Relaxed structures from a DFT study of interstitial H near the interface of SiO2 on 4H-SiC(1-100)

They can include metastable forms and reference structures, such as a clean host or a free molecule. Learned potentials proposed many of the starting structures, and made any amorphous part.

A periodic cell (C160H9O138Si224, net moment 1 μB), relaxed in HSE06:
531
Lattice="12.3112 10.0772 0 -12.3112 10.0772 0 -0.1149 0.7693 25.09" pbc="T T T"
Si -4.684 5.17 0.193
Si 4.533 5.281 0.188
C -4.541 7.075 0.208
C 7.771 7.073 0.21
C -7.699 7.195 0.168
C 4.613 7.194 0.166
H -9.27 10.028 0.189
H 3.038 10.028 0.187
Si -4.681 15.245 0.199
Si 4.531 15.359 0.188
Si 1.485 5.291 0.326
C 1.495 7.181 0.251
Si 1.483 15.37 0.33
C 1.495 17.26 0.254
Si -1.56 5.145 0.367
C -1.564 7.037 0.38
Si -1.56 15.222 0.372
C -1.563 17.114 0.383
Si 3.033 2.785 1.131
C -3.158 4.541 1.139
Si -9.249 7.762 1.143
Si -6.14 7.772 1.066
Si 3.062 7.761 1.141
Si 6.171 7.771 1.065
Si 6.099 12.77 1.149
Si 3.03 12.863 1.134
C -3.157 14.618 1.145
C -6.231 14.655 1.063
C 6.079 14.656 1.06
Si -0.012 2.647 1.171
Si -3.123 2.696 1.24
C -0.007 4.534 1.185
C 3.04 4.678 1.195
Si -3.093 7.757 1.212
Si -0.026 7.758 1.196
Si 9.218 7.756 1.214
C -9.263 9.63 1.212
C -0.073 9.636 1.211
C 3.046 9.629 1.21
C -6.139 9.656 1.177
C -3.116 9.653 1.199
C 6.171 9.655 1.175
C 9.195 9.652 1.198
Si -0.013 12.724 1.173
Si -6.21 12.77 1.155
Si -3.123 12.774 1.245
C -0.007 14.611 1.189
C 3.038 14.756 1.197
Si -0.026 17.836 1.199
C -0.072 19.714 1.211
C 1.535 2.087 2.039
Si -7.714 10.281 2.036
Si 4.596 10.28 2.033
C -7.757 12.179 2.015
C 1.532 12.164 2.041
C 4.553 12.179 2.012
C -1.564 2.08 2.081
Si -10.807 10.271 2.054
Si -4.643 10.268 2.106
Si -1.585 10.263 2.111
Si 1.503 10.27 2.054
Si 7.667 10.267 2.102
Si 10.727 10.263 2.109
C -4.675 12.163 2.083
C -1.565 12.157 2.086
C 7.634 12.163 2.075
Si -6.2 5.218 2.881
Si -3.13 5.211 2.923
Si 6.113 5.217 2.884
C -6.16 7.117 2.862
C 3.056 7.138 2.927
C 6.151 7.116 2.862
Si -3.13 15.289 2.928
C 3.056 17.215 2.929
Si -0.026 5.199 2.956
Si 3.048 5.251 2.957
C -3.102 7.107 2.959
C -0.023 7.1 2.953
Si -0.027 15.277 2.96
Si 3.046 15.329 2.958
C -3.102 17.184 2.961
C -0.023 17.177 2.955
Si -1.568 2.703 3.84
Si 1.516 2.706 3.821
C -4.668 4.594 3.805
C -1.583 4.59 3.82
C 1.514 4.595 3.847
C 4.588 4.6 3.812
Si -4.647 7.736 3.82
Si -1.562 7.731 3.845
Si 1.515 7.746 3.832
Si 7.664 7.734 3.82
Si -7.706 7.753 3.791
Si 4.605 7.751 3.79
C -10.809 9.635 3.831
C -7.714 9.641 3.814
C 1.501 9.634 3.83
C 4.595 9.64 3.811
Si -7.739 12.787 3.806
Si -4.66 12.783 3.841
Si -1.569 12.78 3.845
Si 1.513 12.783 3.823
Si 4.57 12.787 3.802
Si 7.649 12.783 3.831
C -4.667 14.671 3.811
C -1.583 14.667 3.825
C 1.512 14.673 3.85
C 4.586 14.678 3.81
Si -1.562 17.808 3.846
Si 1.515 17.824 3.833
C -4.642 9.624 3.858
C -1.574 9.62 3.864
C 7.668 9.622 3.854
C 10.738 9.62 3.863
Si -0.029 0.184 4.728
C -0.027 2.081 4.712
Si -9.262 10.261 4.706
Si -6.187 10.264 4.717
Si -3.107 10.259 4.742
Si -0.03 10.261 4.729
Si 3.048 10.26 4.704
Si 6.123 10.263 4.712
Si 9.202 10.258 4.736
C -9.265 12.157 4.705
C -6.2 12.158 4.7
C -3.111 12.156 4.725
C -0.029 12.158 4.715
C 3.043 12.157 4.703
C 6.11 12.157 4.691
C 9.196 12.155 4.711
Si -4.657 5.227 5.585
Si -1.577 5.224 5.597
Si 1.505 5.225 5.62
Si 4.587 5.226 5.588
C -7.715 7.123 5.576
C -4.647 7.118 5.594
C -1.568 7.114 5.614
C 1.51 7.119 5.612
C 4.596 7.122 5.576
C 7.664 7.116 5.595
Si -4.655 15.301 5.593
Si -1.577 15.301 5.603
Si 1.503 15.303 5.622
Si 4.585 15.305 5.585
C -1.567 17.191 5.616
C 1.51 17.197 5.614
Si -0.036 2.705 6.484
C -3.113 4.595 6.475
C -0.046 4.594 6.496
C 3.051 4.595 6.497
Si -6.182 7.746 6.476
Si -3.107 7.743 6.492
Si -0.034 7.74 6.505
Si 3.057 7.74 6.485
Si 6.129 7.743 6.476
C -9.267 9.63 6.483
C -6.184 9.633 6.486
C -3.101 9.632 6.509
C -0.033 9.629 6.5
C 3.043 9.629 6.481
C 6.126 9.63 6.481
C 9.207 9.628 6.502
Si -9.271 12.781 6.476
Si -6.193 12.78 6.468
Si -3.106 12.781 6.497
Si -0.039 12.783 6.487
Si 3.037 12.781 6.472
Si 6.117 12.78 6.456
Si 9.199 12.782 6.478
C -6.194 14.668 6.47
C -3.11 14.67 6.486
C -0.047 14.672 6.502
C 3.049 14.672 6.497
C 6.115 14.669 6.462
Si -3.109 17.818 6.492
Si -0.033 17.819 6.506
Si 3.056 17.819 6.486
C -0.032 19.707 6.5
C -7.73 12.155 7.338
C 4.582 12.153 7.323
C 7.656 12.155 7.343
C -1.576 2.085 7.37
C 1.498 2.079 7.362
Si -10.807 10.262 7.378
Si -7.727 10.26 7.36
Si -4.644 10.263 7.375
Si -1.562 10.265 7.398
Si 1.503 10.26 7.376
Si 4.584 10.257 7.353
Si 7.666 10.261 7.367
Si 10.744 10.264 7.388
C -4.652 12.156 7.358
C -1.564 12.164 7.398
C 1.492 12.155 7.358
C -6.173 7.117 8.244
C 6.138 7.114 8.246
Si -6.194 15.299 8.237
Si 6.114 15.302 8.228
Si -3.112 5.23 8.252
Si -0.055 5.222 8.277
Si 3.049 5.22 8.283
C -3.107 7.122 8.267
C -0.043 7.116 8.286
C 3.058 7.114 8.27
Si -3.108 15.302 8.265
Si -0.056 15.302 8.284
Si 3.047 15.3 8.282
C -3.108 17.194 8.267
C -0.042 17.195 8.289
C 3.057 17.194 8.271
Si -1.586 2.714 9.146
Si 1.484 2.693 9.135
C -4.663 4.594 9.084
C 1.483 4.584 9.144
Si -7.695 7.734 9.143
Si -4.642 7.749 9.149
Si 1.509 7.738 9.149
Si 4.617 7.727 9.146
Si 7.669 7.745 9.149
C -7.722 9.618 9.124
C -4.636 9.634 9.147
C 4.59 9.612 9.118
C 7.674 9.629 9.138
Si -7.731 12.782 9.095
Si -4.654 12.783 9.125
Si 1.481 12.772 9.126
Si 4.585 12.78 9.073
Si 7.651 12.783 9.107
C -4.66 14.67 9.099
C 1.483 14.663 9.149
C -1.597 4.605 9.194
C 4.604 4.594 9.168
Si -1.584 7.746 9.181
C -10.813 9.632 9.157
C -1.557 9.636 9.176
C 1.497 9.626 9.153
C 10.746 9.631 9.164
Si -1.562 12.788 9.186
C -1.59 14.679 9.213
C 4.602 14.67 9.161
Si -1.588 17.821 9.179
Si 1.509 17.822 9.153
C 3.046 12.12 9.907
C 6.1 12.143 9.944
C -0.06 2.095 10.042
Si -9.256 10.237 10.016
Si 3.055 10.223 10.004
Si -6.19 10.264 9.994
Si -3.097 10.273 10.044
Si 6.122 10.26 9.984
Si 9.21 10.272 10.033
C -9.26 12.135 9.955
C -6.209 12.146 9.961
C -3.118 12.157 10.018
C 9.181 12.154 9.997
Si -0.025 10.265 10.085
C -0.018 12.171 10.109
Si -0.038 20.346 10.07
Si -4.67 5.234 10.827
Si -4.669 15.308 10.846
Si 1.477 5.225 10.909
C -7.648 7.112 10.927
C -4.636 7.133 10.931
C 1.514 7.118 10.922
C 4.662 7.108 10.935
C 7.675 7.13 10.934
Si 1.475 15.311 10.914
C 1.513 17.201 10.928
Si 4.643 5.213 10.979
Si -1.605 5.254 10.999
C -1.604 7.147 10.988
Si -1.604 15.329 11.02
Si 4.643 15.296 10.97
C -1.611 17.22 10.984
Si 3.031 12.774 11.603
C 3.029 4.583 11.736
Si -6.244 12.75 11.711
Si -9.29 12.777 11.694
Si 6.058 12.752 11.693
C 3.029 14.662 11.732
Si -0.072 2.737 11.846
C -3.199 4.561 11.761
Si -0.029 7.749 11.804
Si 3.101 7.689 11.77
Si -6.138 7.806 11.829
Si 6.174 7.802 11.833
C -9.237 9.567 11.791
C 3.072 9.564 11.785
C -6.181 9.68 11.763
C -3.09 9.693 11.831
C 6.133 9.675 11.75
C 9.214 9.694 11.823
Si -3.102 12.761 11.789
Si 9.192 12.759 11.766
C -3.2 14.641 11.791
C 6.202 14.624 11.834
Si -0.043 17.831 11.796
Si 3.107 17.773 11.768
C -0.063 4.633 11.901
Si -3.139 7.817 11.864
C -0.017 9.616 11.883
Si -0.015 12.826 11.926
C -6.108 14.622 11.854
C -0.054 14.724 11.929
Si -3.142 17.897 11.862
C -0.04 19.684 11.864
C 1.493 1.964 12.401
Si -10.764 10.218 12.649
Si 4.588 10.278 12.637
Si 7.643 10.336 12.648
C -7.784 12.175 12.644
C -4.703 12.195 12.622
C 4.511 12.168 12.577
C 7.592 12.2 12.611
C -1.602 2.077 12.684
Si 1.573 10.218 12.685
Si -7.727 10.28 12.66
Si -4.662 10.332 12.659
C 1.615 12.125 12.653
C -1.577 12.158 12.711
Si -1.547 10.285 12.787
Si 10.756 10.284 12.779
O -3.618 4.941 13.114
O -3.629 15.029 13.144
O 3.243 6.918 13.225
O 3.276 17 13.221
O -0.051 7.071 13.298
O -0.08 17.181 13.301
Si 2.988 5.319 13.43
Si 2.984 15.409 13.433
O -5.92 7.513 13.458
O 6.398 7.509 13.464
O -3.336 7.566 13.495
Si -5.166 14.517 13.521
Si 7.153 14.521 13.487
O -3.332 17.657 13.496
Si 0.083 5.473 13.595
Si 0.077 15.59 13.614
H -1.642 2.489 13.7
H -1.647 12.547 13.736
O 2.128 12.595 13.934
O -4.981 12.905 13.859
O 7.313 12.912 13.851
H 4.63 9.83 14.043
H -7.695 9.814 14.064
Si 3.768 12.858 14.114
O 1.562 5.159 14.155
O -10.59 9.702 14.186
O -4.694 9.733 14.176
O 1.751 9.714 14.215
O 7.613 9.745 14.167
O 1.561 15.325 14.177
O 4.037 4.435 14.288
Si -4.643 8.108 14.324
Si 7.672 8.122 14.325
Si -8.294 12.867 14.283
O 3.996 14.482 14.309
O -1.471 9.817 14.359
O 10.852 9.827 14.358
O -9.845 12.469 14.632
O -5.692 5.127 14.811
O -0.902 5.095 14.818
O -0.907 15.206 14.835
O -5.752 15.127 14.862
H -9.98 11.698 15.193
O 4.231 12.181 15.479
O -7.476 12.374 15.569
Si 1.817 19.076 15.632
O 2.852 7.762 15.749
Si 1.806 9.012 15.665
O 2.846 17.825 15.754
O -4.623 7.845 15.919
O 7.695 7.872 15.921
Si -1.088 9.431 15.889
Si -1.081 19.506 15.887
O 0.278 8.547 15.971
O 0.296 18.633 15.985
Si -0.883 4.695 16.384
Si -0.882 14.804 16.402
Si 6.179 15.235 16.357
Si -6.1 15.297 16.428
O -1.229 3.118 16.474
O -7.167 6.403 16.489
O 5.189 6.48 16.494
O -1.237 13.228 16.485
O -2.317 8.709 16.622
O -9.884 10.181 16.605
O -2.307 18.78 16.618
O 2.336 10.117 16.738
Si -8.265 7.516 16.84
Si 4.052 7.559 16.838
O -0.755 10.739 16.756
O 11.569 10.72 16.773
Si 4.273 12.926 16.914
Si -7.867 12.983 17.025
O 5.571 13.862 16.954
O 3.088 3.788 17.115
O 0.579 4.905 17.094
O -4.755 5.247 17.141
O -7.619 9.011 17.089
O 4.679 9.058 17.094
O 3.043 13.946 17.128
O 0.572 15.026 17.11
O -4.648 15.391 17.058
O -2.05 5.477 17.167
Si -3.774 8.369 17.234
Si 8.544 8.387 17.239
O -2.001 15.603 17.227
O -6.704 14.055 17.291
Si -0.551 2.045 17.471
Si -0.559 12.137 17.465
O 1.009 2.407 17.692
Si -8.634 10.166 17.671
Si 3.639 10.173 17.712
O 0.993 12.518 17.707
Si 1.644 3.894 17.815
Si 1.611 14.01 17.843
O -7.999 11.634 17.924
O 4.249 11.659 17.923
Si -3.443 5.539 17.991
O -4.507 9.644 17.972
O 7.813 9.667 17.969
Si -3.41 15.654 18.013
O 3.305 7.134 18.216
O 3.3 17.182 18.221
O -3.618 7.142 18.317
O -3.613 17.254 18.344
O -1.207 2.138 18.931
O -1.221 12.213 18.926
O -3.422 4.381 19.14
O -9.143 9.614 19.105
O -3.443 14.476 19.142
O 3.228 9.626 19.181
O 1.873 4.306 19.361
O 1.854 14.411 19.385
Si -8.969 8.053 19.536
Si -4.278 10.222 19.506
Si 8.032 10.228 19.51
Si 3.364 8.049 19.553
O -2.709 9.811 19.647
O 9.602 9.821 19.653
O -4.411 11.885 19.776
O 7.901 11.887 19.789
O 4.834 7.8 20.16
O -7.496 7.851 20.153
Si -3.747 13.353 20.305
Si 8.572 13.351 20.311
O -0.596 8.191 20.364
O 2.088 17.747 20.448
O -0.604 18.27 20.366
Si -1.001 2.185 20.535
O 2.103 7.661 20.453
O -5.286 9.341 20.479
O 7.024 9.337 20.475
Si -1.01 12.261 20.529
Si -1.624 9.399 20.766
Si -1.628 19.48 20.771
Si 1.249 4.351 20.852
Si 1.231 14.435 20.874
O 0.226 3.11 21.011
O 0.445 5.759 21.012
O 0.211 13.191 21.015
O 0.431 15.843 21.039
O -2.382 2.827 21.073
Si 0.64 7.369 21.061
Si -6.199 8.102 21.077
Si 6.123 8.093 21.081
O -0.771 10.75 21.067
O 11.542 10.749 21.074
O -2.39 12.905 21.066
Si 0.63 17.452 21.067
O -5.39 6.7 21.247
O 6.943 6.701 21.259
O -4.518 14.278 21.433
O 7.795 14.284 21.428
O 2.458 4.163 21.948
O -2.614 8.988 21.965
O 9.694 8.984 21.968
O 2.446 14.237 21.958
Si -4.516 5.669 22.163
Si -4.505 15.739 22.172
O -3.078 6.447 22.352
O -3.066 16.514 22.363
O -6.818 8.367 22.54
O 5.497 8.369 22.538
O 0.649 7.889 22.578
O 0.646 17.979 22.581
Si -2.929 7.901 23.083
O -9.371 8.983 23.142
O 2.94 8.98 23.14
Si -2.926 17.974 23.087
Si 2.75 4.515 23.501
Si 2.745 14.593 23.508
Si -7.833 8.941 23.633
Si 4.478 8.94 23.63
O -4.996 5.482 23.715
Si 1.41 8.791 23.66
O -11.547 10.302 23.706
O 0.759 10.296 23.703
O -4.99 15.553 23.722
Si 1.412 18.873 23.664
O 4.097 5.426 23.769
O -7.342 10.503 23.762
O 4.967 10.503 23.76
O 4.092 15.504 23.77
O 1.462 5.421 23.918
O -4.299 8.246 23.928
O 8.014 8.241 23.929
O -1.819 10.948 23.918
O 10.493 10.946 23.917
O -4.662 10.981 23.884
O 7.648 10.979 23.883
O 1.458 15.5 23.922
H -1.625 5.502 24.045
O -1.656 8.113 24.066
H -1.625 15.576 24.051
O -1.653 18.191 24.069
Si -0.329 1.036 24.586
O 2.864 3.269 24.575
Si -0.33 11.111 24.585
Si -6.136 11.2 24.578
Si 6.174 11.198 24.574
Si -3.241 11.286 24.627
Si 9.071 11.284 24.625
O 2.86 13.346 24.579
O -0.091 2.651 24.784
O -0.092 12.727 24.786
O -6.347 12.806 24.767
O 5.961 12.805 24.762
O -3.23 12.905 24.835
O 9.082 12.904 24.831
